Relaxed structures from a DFT study of gaseous ZnMe(NHMe); name: methyl(methylamido)zinc

They can include metastable forms and fragments. An ion may have rearranged or come apart. Learned potentials proposed many of the starting structures.

The neutral form of ZnMe(NHMe) (2 C, 7 H, 1 N and 1 Zn atoms, singlet), relaxed in ωB97X-D3(BJ):
11
pbc="F F F"
Zn -0.383 -0.544 0.344
C -1.888 -1.743 0.206
H -1.847 -2.507 0.987
H -1.896 -2.255 -0.759
H -2.834 -1.207 0.313
C 1.463 1.57 -0.501
N 1.034 0.582 0.473
H 2.477 1.38 -0.878
H 1.445 2.594 -0.101
H 0.798 1.56 -1.369
H 1.631 0.57 1.285

The cation of ZnMe(NHMe) (2 C, 7 H, 1 N and 1 Zn atoms, charge +1, doublet), relaxed in ωB97X-D3(BJ):
11
pbc="F F F"
Zn -0.542 -0.501 0.37
C -1.942 -1.792 0.211
H -1.83 -2.549 0.988
H -1.893 -2.271 -0.768
H -2.909 -1.3 0.324
C 1.592 1.469 -0.568
N 0.899 0.829 0.507
H 2.671 1.273 -0.47
H 1.484 2.56 -0.47
H 1.233 1.137 -1.54
H 1.239 1.146 1.416
